Relaxed structures from a DFT study of GeH4 adsorbed on Si(110), with one H on each top Si atom

They can include metastable forms and reference structures, such as a clean host or a free molecule. Learned potentials proposed many of the starting structures, and made any amorphous part.

A slab (GeH28Si60), relaxed in r2SCAN+rVV10 with the first 24 atoms held:
89
Lattice="11.531 0 0 0 10.8715 0 0 0 27" pbc="T T F"
H 0 0.874 5
H 3.844 0.874 5
H 7.687 0.874 5
H 1.922 3.203 5
H 5.766 3.203 5
H 9.609 3.203 5
H 0 6.309 5
H 3.844 6.309 5
H 7.687 6.309 5
H 1.922 8.639 5
H 5.766 8.639 5
H 9.609 8.639 5
Si 0 0 6.214
Si 3.844 0 6.214
Si 7.687 0 6.214
Si 1.922 4.077 6.214
Si 5.766 4.077 6.214
Si 9.609 4.077 6.214
Si 0 5.436 6.214
Si 3.844 5.436 6.214
Si 7.687 5.436 6.214
Si 1.922 9.513 6.214
Si 5.766 9.513 6.214
Si 9.609 9.513 6.214
Si 0 1.36 8.127
Si 3.844 1.36 8.128
Si 7.687 1.359 8.129
Si 1.922 2.718 8.129
Si 5.766 2.718 8.129
Si 9.609 2.718 8.129
Si 0 6.795 8.129
Si 3.844 6.795 8.129
Si 7.687 6.795 8.129
Si 1.922 8.153 8.128
Si 5.766 8.154 8.129
Si 9.609 8.153 8.128
Si 0 -0.001 10.043
Si 3.844 0 10.047
Si 7.688 0 10.048
Si 1.922 4.078 10.048
Si 5.766 4.078 10.048
Si 9.61 4.078 10.048
Si 0.001 5.437 10.049
Si 3.844 5.437 10.049
Si 7.688 5.436 10.048
Si 1.923 9.513 10.046
Si 5.766 9.513 10.048
Si 9.609 9.512 10.047
Si 0.001 1.357 11.96
Si 3.844 1.359 11.967
Si 7.688 1.359 11.968
Si 1.922 2.718 11.967
Si 5.766 2.718 11.968
Si 9.611 2.718 11.968
Si 0.001 6.796 11.969
Si 3.843 6.796 11.969
Si 7.688 6.795 11.968
Si 1.922 8.158 11.968
Si 5.766 8.154 11.969
Si 9.61 8.155 11.968
Si 1.921 4.083 13.88
Si 5.766 4.086 13.878
Si 9.611 4.085 13.879
Si 0.001 5.428 13.88
Si 3.843 5.427 13.879
Si 7.689 5.427 13.879
Si 1.923 9.524 13.882
Si 5.766 9.522 13.88
Si 9.609 9.521 13.88
Si -0.001 10.865 13.872
Si 3.846 10.866 13.879
Si 7.688 10.864 13.88
H 3.851 0.875 15.088
H 7.689 0.867 15.093
H 11.523 0.893 15.066
H 1.921 3.208 15.093
H 5.766 3.212 15.092
H 9.612 3.211 15.092
H 0.001 6.303 15.093
H 3.843 6.3 15.093
H 7.689 6.301 15.092
H 1.925 8.638 15.085
H 5.766 8.648 15.093
H 9.61 8.644 15.091
H 1.998 0.076 17.052
H 11.448 9.596 17.064
Ge 0.728 10.633 17.827
H 11.436 1.031 17.986
H 1.092 10.085 19.199

A slab (GeH28Si60), relaxed in r2SCAN+rVV10 with the first 24 atoms held:
89
Lattice="11.531 0 0 0 10.8715 0 0 0 27" pbc="T T F"
H 0 0.874 5
H 3.844 0.874 5
H 7.687 0.874 5
H 1.922 3.203 5
H 5.766 3.203 5
H 9.609 3.203 5
H 0 6.309 5
H 3.844 6.309 5
H 7.687 6.309 5
H 1.922 8.639 5
H 5.766 8.639 5
H 9.609 8.639 5
Si 0 0 6.214
Si 3.844 0 6.214
Si 7.687 0 6.214
Si 1.922 4.077 6.214
Si 5.766 4.077 6.214
Si 9.609 4.077 6.214
Si 0 5.436 6.214
Si 3.844 5.436 6.214
Si 7.687 5.436 6.214
Si 1.922 9.513 6.214
Si 5.766 9.513 6.214
Si 9.609 9.513 6.214
Si 0 1.359 8.129
Si 3.844 1.359 8.129
Si 7.687 1.359 8.129
Si 1.922 2.717 8.128
Si 5.766 2.718 8.129
Si 9.609 2.717 8.128
Si 0 6.796 8.126
Si 3.844 6.795 8.129
Si 7.687 6.795 8.128
Si 1.922 8.154 8.129
Si 5.766 8.154 8.129
Si 9.609 8.154 8.129
Si 0 0.001 10.049
Si 3.844 0.001 10.048
Si 7.688 0.001 10.049
Si 1.922 4.077 10.047
Si 5.766 4.077 10.048
Si 9.609 4.077 10.046
Si 0 5.435 10.042
Si 3.844 5.436 10.048
Si 7.687 5.436 10.047
Si 1.922 9.514 10.048
Si 5.766 9.513 10.048
Si 9.609 9.513 10.048
Si -0.001 1.36 11.969
Si 3.843 1.359 11.968
Si 7.688 1.36 11.969
Si 1.921 2.719 11.968
Si 5.766 2.719 11.969
Si 9.609 2.722 11.968
Si 0 6.794 11.96
Si 3.843 6.795 11.969
Si 7.687 6.795 11.966
Si 1.921 8.154 11.967
Si 5.765 8.154 11.968
Si 9.609 8.153 11.968
Si 1.922 4.085 13.879
Si 5.766 4.086 13.88
Si 9.608 4.089 13.881
Si 0.002 5.429 13.87
Si 3.843 5.428 13.88
Si 7.686 5.431 13.879
Si 1.921 9.521 13.879
Si 5.765 9.521 13.879
Si 9.61 9.52 13.88
Si 0 10.864 13.88
Si 3.843 10.863 13.879
Si 7.688 10.863 13.879
H 0 0.867 15.093
H 3.843 0.865 15.092
H 7.688 0.865 15.093
H 1.92 3.209 15.09
H 5.767 3.212 15.093
H 9.609 3.206 15.087
H 0.009 6.325 15.067
H 3.842 6.302 15.093
H 7.681 6.311 15.087
H 1.92 8.646 15.092
H 5.765 8.647 15.092
H 9.611 8.645 15.093
H 9.501 5.647 17.091
H 0 4.221 17.188
Ge 10.778 5.357 17.865
H 0.121 6.602 17.885
H 10.428 4.954 19.29

A slab (GeH28Si60), relaxed in r2SCAN+rVV10 with the first 24 atoms held:
89
Lattice="11.531 0 0 0 10.8715 0 0 0 27" pbc="T T F"
H 0 0.874 5
H 3.844 0.874 5
H 7.687 0.874 5
H 1.922 3.203 5
H 5.766 3.203 5
H 9.609 3.203 5
H 0 6.309 5
H 3.844 6.309 5
H 7.687 6.309 5
H 1.922 8.639 5
H 5.766 8.639 5
H 9.609 8.639 5
Si 0 0 6.214
Si 3.844 0 6.214
Si 7.687 0 6.214
Si 1.922 4.077 6.214
Si 5.766 4.077 6.214
Si 9.609 4.077 6.214
Si 0 5.436 6.214
Si 3.844 5.436 6.214
Si 7.687 5.436 6.214
Si 1.922 9.513 6.214
Si 5.766 9.513 6.214
Si 9.609 9.513 6.214
Si 0 1.36 8.126
Si 3.843 1.359 8.129
Si 7.687 1.359 8.129
Si 1.922 2.718 8.129
Si 5.765 2.718 8.129
Si 9.608 2.718 8.129
Si 0 6.795 8.129
Si 3.843 6.795 8.129
Si 7.686 6.795 8.129
Si 1.922 8.153 8.129
Si 5.765 8.154 8.129
Si 9.608 8.153 8.128
Si 3.843 0 10.048
Si 7.686 0 10.048
Si 1.921 4.077 10.048
Si 5.764 4.078 10.048
Si 9.608 4.078 10.048
Si 0 5.437 10.049
Si 3.842 5.437 10.049
Si 7.686 5.436 10.048
Si 1.921 9.513 10.047
Si 5.765 9.512 10.049
Si 9.608 9.512 10.046
Si -0.001 10.87 10.041
Si 3.842 1.359 11.968
Si 7.686 1.359 11.968
Si 11.53 1.357 11.959
Si 1.92 2.717 11.968
Si 5.764 2.718 11.968
Si 9.609 2.718 11.967
Si -0.001 6.796 11.969
Si 3.841 6.796 11.97
Si 7.686 6.795 11.968
Si 1.92 8.158 11.97
Si 5.764 8.154 11.97
Si 9.608 8.155 11.966
Si 1.919 4.083 13.88
Si 5.764 4.085 13.879
Si 9.609 4.084 13.879
Si -0.001 5.428 13.88
Si 3.841 5.426 13.879
Si 7.687 5.426 13.879
Si 1.921 9.524 13.884
Si 5.764 9.522 13.88
Si 9.605 9.52 13.878
Si 3.843 10.866 13.882
Si 7.685 10.864 13.88
Si 11.527 10.863 13.869
H 3.846 0.871 15.093
H 7.688 0.866 15.093
H 11.518 0.893 15.061
H 1.918 3.207 15.093
H 5.765 3.211 15.092
H 9.61 3.21 15.092
H -0.001 6.303 15.093
H 3.84 6.299 15.093
H 7.688 6.3 15.092
H 1.923 8.643 15.092
H 5.764 8.649 15.094
H 9.604 8.641 15.086
H 11.431 9.418 17.019
H 1.634 0.298 17.301
H 10.781 0.821 17.772
Ge 0.325 10.62 17.85
H 0.517 10.194 19.298
